Relaxed structures from a DFT study of an adlayer of BH on Cu(111)

They can include metastable forms and reference structures, such as a clean host or a free molecule. Learned potentials proposed many of the starting structures, and made any amorphous part.

A slab (B17Cu64H17), relaxed in rev-vdW-DF2 with the first 32 atoms held:
98
Lattice="10.2041 0 0 -5.102 8.837 0 0 0 22.5" pbc="T T F"
Cu 1.276 0.736 6
Cu 3.826 0.736 6
Cu 6.378 0.736 6
Cu 8.929 0.736 6
Cu 0 2.946 6
Cu 2.551 2.946 6
Cu 5.102 2.946 6
Cu 7.653 2.946 6
Cu -1.276 5.155 6
Cu 1.275 5.155 6
Cu 3.826 5.155 6
Cu 6.378 5.155 6
Cu -2.551 7.364 6
Cu 0 7.364 6
Cu 2.551 7.364 6
Cu 5.102 7.364 6
Cu 0 0 8.083
Cu 2.551 0 8.083
Cu 5.102 0 8.083
Cu 7.653 0 8.083
Cu -1.276 2.209 8.083
Cu 1.275 2.209 8.083
Cu 3.826 2.209 8.083
Cu 6.378 2.209 8.083
Cu -2.551 4.418 8.083
Cu 0 4.418 8.083
Cu 2.551 4.418 8.083
Cu 5.102 4.418 8.083
Cu -3.827 6.628 8.083
Cu -1.276 6.628 8.083
Cu 1.276 6.628 8.083
Cu 3.826 6.628 8.083
Cu -1.29 3.683 10.133
Cu -0.034 5.89 10.124
Cu 2.53 5.892 10.138
Cu 5.08 5.886 10.143
Cu 1.251 8.11 10.108
Cu 3.813 8.127 10.12
Cu 0.02 1.486 10.221
Cu 5.068 1.498 10.189
Cu 7.641 1.48 10.168
Cu 1.262 3.699 10.164
Cu 3.817 3.679 10.157
Cu 6.365 3.686 10.176
Cu -2.593 5.918 10.177
Cu -3.828 8.139 10.175
Cu -1.341 8.135 10.155
Cu 2.545 1.502 10.272
Cu -0.109 7.384 12.111
Cu 2.529 7.405 12.141
Cu 5.085 7.352 12.127
Cu 6.364 0.714 12.189
Cu 8.931 0.772 12.223
Cu 7.645 2.921 12.226
Cu -1.341 5.153 12.198
Cu 3.786 5.19 12.194
Cu 6.316 5.15 12.248
Cu 0.038 2.999 12.285
Cu 2.528 3.019 12.314
Cu 5.091 2.981 12.283
Cu 1.175 5.324 12.257
Cu 3.846 0.782 12.389
Cu -2.649 7.268 12.375
Cu 1.304 0.864 12.519
B 2.591 6.014 13.726
B 4.965 8.688 13.682
B -1.348 3.446 13.817
B -1.305 7.993 13.75
B -0.066 4.496 13.91
B 5.256 0.137 14.014
H 8.957 0.277 14.015
B 6.111 3.739 14.044
B 2.878 4.34 13.957
H 6.46 0.008 14.085
H 6.35 4.94 14.094
B 2.699 0.464 14.187
B 1.386 3.464 14.162
H 2.981 7.03 14.24
B 5.863 7.314 14.163
B 7.445 2.735 14.341
B 4.432 3.208 14.285
B 4.132 1.563 14.378
B 1.431 5.105 14.64
H -0.553 5.39 14.58
B -2.706 7.625 14.684
H -0.266 7.924 14.668
B 1.162 0.095 14.775
H 5.271 6.477 14.787
H 1.236 2.539 14.896
H 7.428 1.713 14.969
H -1.814 3.437 15.027
H 3.664 4.031 14.972
H 5.109 1.007 15.052
H 5.374 3.586 15.147
H 3.154 1.25 15.185
H -2.345 7.111 15.718
H 0.828 0.541 15.844
H 1.318 5.545 15.754

A slab (B17Cu64H17), relaxed in rev-vdW-DF2 with the first 32 atoms held:
98
Lattice="10.2041 0 0 -5.102 8.837 0 0 0 22.5" pbc="T T F"
Cu 1.276 0.736 6
Cu 3.826 0.736 6
Cu 6.378 0.736 6
Cu 8.929 0.736 6
Cu 0 2.946 6
Cu 2.551 2.946 6
Cu 5.102 2.946 6
Cu 7.653 2.946 6
Cu -1.276 5.155 6
Cu 1.275 5.155 6
Cu 3.826 5.155 6
Cu 6.378 5.155 6
Cu -2.551 7.364 6
Cu 0 7.364 6
Cu 2.551 7.364 6
Cu 5.102 7.364 6
Cu 0 0 8.083
Cu 2.551 0 8.083
Cu 5.102 0 8.083
Cu 7.653 0 8.083
Cu -1.276 2.209 8.083
Cu 1.275 2.209 8.083
Cu 3.826 2.209 8.083
Cu 6.378 2.209 8.083
Cu -2.551 4.418 8.083
Cu 0 4.418 8.083
Cu 2.551 4.418 8.083
Cu 5.102 4.418 8.083
Cu -3.827 6.628 8.083
Cu -1.276 6.628 8.083
Cu 1.276 6.628 8.083
Cu 3.826 6.628 8.083
Cu 2.531 1.51 10.132
Cu 5.072 1.487 10.145
Cu -1.303 3.669 10.143
Cu 1.259 3.718 10.128
Cu 3.822 3.705 10.147
Cu -3.84 8.108 10.145
Cu -1.291 8.096 10.147
Cu -0.018 1.478 10.162
Cu 7.621 1.472 10.177
Cu 6.38 3.707 10.242
Cu -2.597 5.886 10.154
Cu -0.044 5.92 10.153
Cu 2.533 5.894 10.175
Cu 5.073 5.915 10.235
Cu 1.24 8.099 10.17
Cu 3.823 8.116 10.177
Cu 6.301 0.731 12.22
Cu 8.879 0.729 12.238
Cu 1.312 0.767 12.21
Cu 3.73 0.762 12.151
Cu 5.076 2.946 12.193
Cu 0.045 2.951 12.168
Cu 2.507 2.955 12.232
Cu -1.337 5.151 12.203
Cu 1.136 5.306 12.23
Cu -2.559 7.306 12.194
Cu 2.529 7.376 12.226
Cu 7.638 2.89 12.337
Cu 3.768 5.138 12.276
Cu 6.318 5.183 12.382
Cu -0.048 7.408 12.388
Cu 5.074 7.471 12.369
B -1.183 3.066 13.849
B -0.068 4.272 13.768
B 2.468 5.896 13.761
B 4.684 0.171 13.853
B -3.97 8.425 13.934
H 4.921 2.842 13.963
B 4.54 4.025 14.036
B 2.759 4.177 13.963
B 6.221 6.621 13.985
B 1.339 3.204 14.09
B 9.508 0.033 14.159
B 2.815 0.261 14.232
B 8.424 1.501 14.171
H 5.436 1.022 14.265
B -1.248 7.612 14.294
H 2.993 6.74 14.417
B 5.788 5.054 14.501
H -1.099 4.195 14.613
B 1.302 4.897 14.594
B 0.332 7.769 14.694
H 0.416 0.395 14.753
H 7.463 1.335 14.873
H -0.926 2.2 14.871
H 1.212 2.321 14.881
H 3.604 3.823 14.947
H 5.274 6.198 14.892
B -2.835 7.52 14.876
H 3.928 8.078 14.917
H 2.888 1.159 15.024
H -0.52 6.929 15.21
H 6.598 4.62 15.292
H 1.314 7.802 15.345
H 1.132 5.23 15.739
H -2.933 7.395 16.073

A slab (B20Cu64H20), relaxed in rev-vdW-DF2 with the first 32 atoms held:
104
Lattice="10.2041 0 0 -5.102 8.837 0 0 0 22.5" pbc="T T F"
Cu 1.276 0.736 6
Cu 3.826 0.736 6
Cu 6.378 0.736 6
Cu 8.929 0.736 6
Cu 0 2.946 6
Cu 2.551 2.946 6
Cu 5.102 2.946 6
Cu 7.653 2.946 6
Cu -1.276 5.155 6
Cu 1.275 5.155 6
Cu 3.826 5.155 6
Cu 6.378 5.155 6
Cu -2.551 7.364 6
Cu 0 7.364 6
Cu 2.551 7.364 6
Cu 5.102 7.364 6
Cu 0 0 8.083
Cu 2.551 0 8.083
Cu 5.102 0 8.083
Cu 7.653 0 8.083
Cu -1.276 2.209 8.083
Cu 1.275 2.209 8.083
Cu 3.826 2.209 8.083
Cu 6.378 2.209 8.083
Cu -2.551 4.418 8.083
Cu 0 4.418 8.083
Cu 2.551 4.418 8.083
Cu 5.102 4.418 8.083
Cu -3.827 6.628 8.083
Cu -1.276 6.628 8.083
Cu 1.276 6.628 8.083
Cu 3.826 6.628 8.083
Cu 5.107 1.486 10.15
Cu -1.298 3.668 10.146
Cu 3.814 3.665 10.114
Cu -2.61 5.894 10.141
Cu -0.026 5.882 10.132
Cu 2.506 5.913 10.137
Cu 5.075 5.894 10.131
Cu -1.283 8.071 10.123
Cu 0.013 1.506 10.169
Cu 2.514 1.497 10.173
Cu 7.649 1.524 10.179
Cu 1.252 3.712 10.232
Cu -3.849 8.148 10.18
Cu 1.275 8.117 10.171
Cu 3.786 8.124 10.16
Cu 6.366 3.668 10.302
Cu 3.841 0.659 12.084
Cu 3.75 5.128 12.077
Cu -1.362 5.151 12.094
Cu 6.417 0.756 12.202
Cu 8.977 0.775 12.169
Cu -2.611 7.367 12.206
Cu 0.028 7.388 12.183
Cu 5.066 7.39 12.158
Cu 5.004 2.908 12.31
Cu -0.087 3.03 12.302
Cu 2.51 2.992 12.274
Cu 1.175 5.182 12.333
Cu 6.23 5.192 12.328
Cu 2.557 7.397 12.339
Cu 1.256 0.801 12.408
Cu 7.478 2.93 12.647
B 2.866 1.417 13.71
H 3.889 0.659 13.757
B -2.494 5.795 13.754
B -0.193 1.632 13.913
B 4.679 5.743 13.895
B 8.244 1.28 14.038
B 1.969 6.07 13.96
B 0.254 6.266 14.045
H -2.305 6.984 14.018
H 4.431 7.05 14.049
H -0.221 7.407 14.005
H 4.79 2.9 14.145
B 3.185 4.838 14.133
H 7.653 0.232 14.226
B 3.553 3.035 14.213
B -1.026 4.858 14.156
B -0.124 3.337 14.495
B 7.337 4.292 14.479
B 1.387 0.963 14.597
B 6.184 5.558 14.645
B 3.361 6.518 14.71
B 7.447 2.599 14.881
H 0.913 3.697 14.937
H 1.178 6.481 14.949
H -0.496 5.768 14.983
H -3.823 8.726 15.136
H 6.103 4.406 15.166
B -1.119 2.085 15.33
B 2.8 1.893 15.371
H 6.478 2.297 15.52
B -1.518 3.756 15.495
H 6.311 6.364 15.536
H 1.523 1.881 15.636
B 3.225 3.731 15.739
H 3.439 6.992 15.809
H 3.419 1.226 16.154
H 4.251 3.923 16.342
H 2.218 4.101 16.282
H 9.322 1.507 16.355
H -1.466 4.288 16.571

A slab (B20Cu64H20), relaxed in rev-vdW-DF2 with the first 32 atoms held:
104
Lattice="10.2041 0 0 -5.102 8.837 0 0 0 22.5" pbc="T T F"
Cu 1.276 0.736 6
Cu 3.826 0.736 6
Cu 6.378 0.736 6
Cu 8.929 0.736 6
Cu 0 2.946 6
Cu 2.551 2.946 6
Cu 5.102 2.946 6
Cu 7.653 2.946 6
Cu -1.276 5.155 6
Cu 1.275 5.155 6
Cu 3.826 5.155 6
Cu 6.378 5.155 6
Cu -2.551 7.364 6
Cu 0 7.364 6
Cu 2.551 7.364 6
Cu 5.102 7.364 6
Cu 0 0 8.083
Cu 2.551 0 8.083
Cu 5.102 0 8.083
Cu 7.653 0 8.083
Cu -1.276 2.209 8.083
Cu 1.275 2.209 8.083
Cu 3.826 2.209 8.083
Cu 6.378 2.209 8.083
Cu -2.551 4.418 8.083
Cu 0 4.418 8.083
Cu 2.551 4.418 8.083
Cu 5.102 4.418 8.083
Cu -3.827 6.628 8.083
Cu -1.276 6.628 8.083
Cu 1.276 6.628 8.083
Cu 3.826 6.628 8.083
Cu 5.101 1.47 10.132
Cu 3.775 3.717 10.127
Cu 6.35 3.701 10.118
Cu -3.851 8.114 10.107
Cu -1.267 8.125 10.148
Cu 3.804 8.116 10.14
Cu -0.003 1.498 10.218
Cu 2.53 1.464 10.15
Cu 7.631 1.508 10.162
Cu 1.219 3.685 10.175
Cu -2.569 5.88 10.169
Cu -0.056 5.907 10.181
Cu 2.525 5.887 10.173
Cu 5.041 5.883 10.168
Cu 1.273 8.112 10.174
Cu -1.293 3.71 10.274
Cu 5.013 2.961 12.095
Cu -2.534 7.423 12.106
Cu 5.085 7.415 12.15
Cu 8.873 0.748 12.202
Cu 3.839 0.758 12.234
Cu 2.481 2.947 12.164
Cu 7.453 2.961 12.245
Cu 6.281 5.143 12.179
Cu 1.202 5.177 12.185
Cu 2.587 7.367 12.217
Cu 1.309 0.722 12.34
Cu 6.322 0.734 12.343
Cu 0.013 7.404 12.276
Cu -0.031 2.961 12.451
Cu -1.319 5.257 12.538
Cu 3.793 5.16 12.671
B 8.598 2.148 13.705
B 2.277 5.903 13.943
B -2.859 6.132 13.869
B 5.531 6.254 13.879
B -3.757 7.668 13.865
B 2.938 1.793 13.972
B 4.641 1.841 13.956
B 3.662 3.312 13.967
B 0.659 6.138 14.136
B 1.64 7.551 14.138
H 8.816 1.078 14.236
H 4.958 3.103 14.239
B -1.003 3.699 14.221
B 6.488 4.7 14.386
B -0.05 7.591 14.383
B 7.535 3.283 14.52
H -2.58 7.273 14.468
H 2.436 0.974 14.663
H 5.407 1.325 14.714
B 0.527 3.093 14.685
H -3.939 8.575 14.669
B 3.182 4.741 14.841
B -2.02 4.947 14.772
H -0.396 6.343 14.837
H 2.157 8.373 14.844
H 4.704 6.225 14.854
H -0.788 8.243 15.043
H 0.542 1.984 15.141
B 2.313 3.226 15.121
B 1.464 4.749 15.096
H 5.682 4.508 15.249
B 5.276 7.4 15.254
H 4.319 8.116 15.291
H 7.176 2.598 15.446
H -0.403 3.569 15.43
H 3.847 5.087 15.782
H -1.711 5.297 15.893
H 2.495 2.761 16.21
H 1.109 5.101 16.194
H 5.855 7.112 16.268

A slab (B20Cu64H20), relaxed in rev-vdW-DF2 with the first 32 atoms held:
104
Lattice="10.2041 0 0 -5.102 8.837 0 0 0 22.5" pbc="T T F"
Cu 1.276 0.736 6
Cu 3.826 0.736 6
Cu 6.378 0.736 6
Cu 8.929 0.736 6
Cu 0 2.946 6
Cu 2.551 2.946 6
Cu 5.102 2.946 6
Cu 7.653 2.946 6
Cu -1.276 5.155 6
Cu 1.275 5.155 6
Cu 3.826 5.155 6
Cu 6.378 5.155 6
Cu -2.551 7.364 6
Cu 0 7.364 6
Cu 2.551 7.364 6
Cu 5.102 7.364 6
Cu 0 0 8.083
Cu 2.551 0 8.083
Cu 5.102 0 8.083
Cu 7.653 0 8.083
Cu -1.276 2.209 8.083
Cu 1.275 2.209 8.083
Cu 3.826 2.209 8.083
Cu 6.378 2.209 8.083
Cu -2.551 4.418 8.083
Cu 0 4.418 8.083
Cu 2.551 4.418 8.083
Cu 5.102 4.418 8.083
Cu -3.827 6.628 8.083
Cu -1.276 6.628 8.083
Cu 1.276 6.628 8.083
Cu 3.826 6.628 8.083
Cu 2.503 1.459 10.143
Cu 5.091 1.488 10.111
Cu 7.66 1.482 10.137
Cu 6.358 3.724 10.088
Cu -3.836 8.109 10.1
Cu 1.249 8.097 10.148
Cu 3.798 8.123 10.114
Cu -0.024 1.489 10.233
Cu -1.285 3.737 10.17
Cu 1.218 3.713 10.202
Cu 3.778 3.704 10.156
Cu -2.54 5.879 10.185
Cu 2.526 5.851 10.212
Cu 5.069 5.895 10.182
Cu -1.265 8.097 10.16
Cu 0.007 5.908 10.292
Cu 6.358 0.749 12.142
Cu 5.145 3.003 12.085
Cu 7.554 3.001 12.104
Cu -2.551 7.41 12.14
Cu 2.562 7.366 12.132
Cu 5.047 7.451 12.131
Cu 3.764 0.757 12.16
Cu 2.43 2.918 12.183
Cu -0.117 2.979 12.31
Cu 6.374 5.27 12.281
Cu 1.215 0.724 12.357
Cu 8.851 0.734 12.388
Cu 3.891 5.175 12.4
Cu -0.037 7.438 12.39
Cu -1.255 5.252 12.46
Cu 1.259 5.08 12.658
B 3.842 2.261 13.549
H 4.226 1.137 13.851
B 8.304 2.544 13.934
B 4.712 3.684 13.938
B 1.234 6.82 13.907
B 2.775 6.091 13.992
B -3.75 6.747 13.963
B 6.508 2.853 14.149
B -0.785 3.828 14.122
B -1.782 6.87 14.099
B -4.595 8.269 14.084
B -2.931 8.278 14.064
B 1.026 3.342 14.17
H 5.156 7.053 14.235
B 2.622 7.748 14.207
H 8.556 1.465 14.399
H 1.158 2.159 14.372
B -0.025 7.732 14.543
H 6.192 1.828 14.69
H 5.857 3.828 14.719
H 3.499 7 14.734
H 2.634 0.227 14.828
B 3.183 3.215 14.84
B 3.812 4.857 14.778
B -1.386 5.274 14.769
H 10.137 0.033 14.942
B 2.087 4.639 14.872
H 2.632 8.694 14.921
H 0.134 8.81 15.037
H 0.096 3.544 15.07
B 7.863 3.832 15.08
B -3.005 5.698 15.051
H -1.157 7.488 15.085
H 0.599 6.808 15.178
H 4.345 5.374 15.724
H -0.712 5.464 15.756
H 3.139 2.598 15.872
H 1.557 4.993 15.895
H 7.895 3.461 16.224
H -3.35 5.935 16.185

A slab (B20Cu64H20), relaxed in rev-vdW-DF2 with the first 32 atoms held:
104
Lattice="10.2041 0 0 -5.102 8.837 0 0 0 22.5" pbc="T T F"
Cu 1.276 0.736 6
Cu 3.826 0.736 6
Cu 6.378 0.736 6
Cu 8.929 0.736 6
Cu 0 2.946 6
Cu 2.551 2.946 6
Cu 5.102 2.946 6
Cu 7.653 2.946 6
Cu -1.276 5.155 6
Cu 1.275 5.155 6
Cu 3.826 5.155 6
Cu 6.378 5.155 6
Cu -2.551 7.364 6
Cu 0 7.364 6
Cu 2.551 7.364 6
Cu 5.102 7.364 6
Cu 0 0 8.083
Cu 2.551 0 8.083
Cu 5.102 0 8.083
Cu 7.653 0 8.083
Cu -1.276 2.209 8.083
Cu 1.275 2.209 8.083
Cu 3.826 2.209 8.083
Cu 6.378 2.209 8.083
Cu -2.551 4.418 8.083
Cu 0 4.418 8.083
Cu 2.551 4.418 8.083
Cu 5.102 4.418 8.083
Cu -3.827 6.628 8.083
Cu -1.276 6.628 8.083
Cu 1.276 6.628 8.083
Cu 3.826 6.628 8.083
Cu -0.022 1.494 10.146
Cu 2.533 1.496 10.138
Cu 5.084 1.465 10.121
Cu 3.779 3.729 10.146
Cu -3.851 8.097 10.148
Cu -1.286 8.098 10.121
Cu 1.271 8.109 10.122
Cu 7.622 1.497 10.159
Cu -1.324 3.712 10.198
Cu 1.24 3.708 10.159
Cu 6.332 3.714 10.171
Cu -2.574 5.857 10.201
Cu -0.041 5.894 10.195
Cu 2.527 5.888 10.199
Cu 5.078 5.905 10.234
Cu 3.819 8.101 10.152
Cu 4.995 2.92 12.125
Cu -2.504 7.365 12.14
Cu 1.25 0.73 12.186
Cu 3.769 0.733 12.194
Cu 6.32 0.778 12.225
Cu 8.877 0.792 12.19
Cu -0.027 2.969 12.201
Cu 2.44 2.961 12.227
Cu 0.002 7.448 12.201
Cu 2.56 7.409 12.155
Cu 7.471 2.992 12.268
Cu 1.212 5.164 12.286
Cu 5.068 7.434 12.326
Cu 6.29 5.133 12.415
Cu 3.821 5.212 12.365
Cu -1.274 5.276 12.424
B 8.745 2.305 13.661
B 3.636 2.249 13.8
B -3.56 8.017 13.763
B 0.991 6.49 13.915
B -0.69 3.825 13.982
B 4.228 3.815 13.97
B 6.161 6.448 14.121
B 3.444 6.919 14.059
B 2.039 7.913 14.136
H 7.146 0.285 14.183
H 9.009 1.26 14.212
B 5.273 2.538 14.213
B 0.947 3.188 14.164
H 1.777 0.244 14.264
H 3.435 1.198 14.343
B -2.375 6.678 14.337
B 0.315 7.868 14.329
B 4.985 7.598 14.511
H 0.977 2.075 14.624
B 7.893 3.532 14.553
B 3.471 5.199 14.634
B 2.627 3.614 14.733
H 5.382 3.715 14.718
B -1.52 5.125 14.676
B 1.719 5.117 14.724
B 6.972 5.118 14.729
H -0.047 6.701 14.73
H 5.88 1.8 14.908
H 0.134 3.724 15.014
H -0.234 8.684 14.981
H 2.86 7.592 15.095
H 5.331 6.548 15.163
H -1.915 7.412 15.166
H 4.973 8.466 15.342
H 7.668 2.901 15.556
H -0.991 5.328 15.747
H 4.064 5.308 15.688
H 2.705 3.132 15.836
H 6.438 4.966 15.809
H 1.256 5.215 15.84
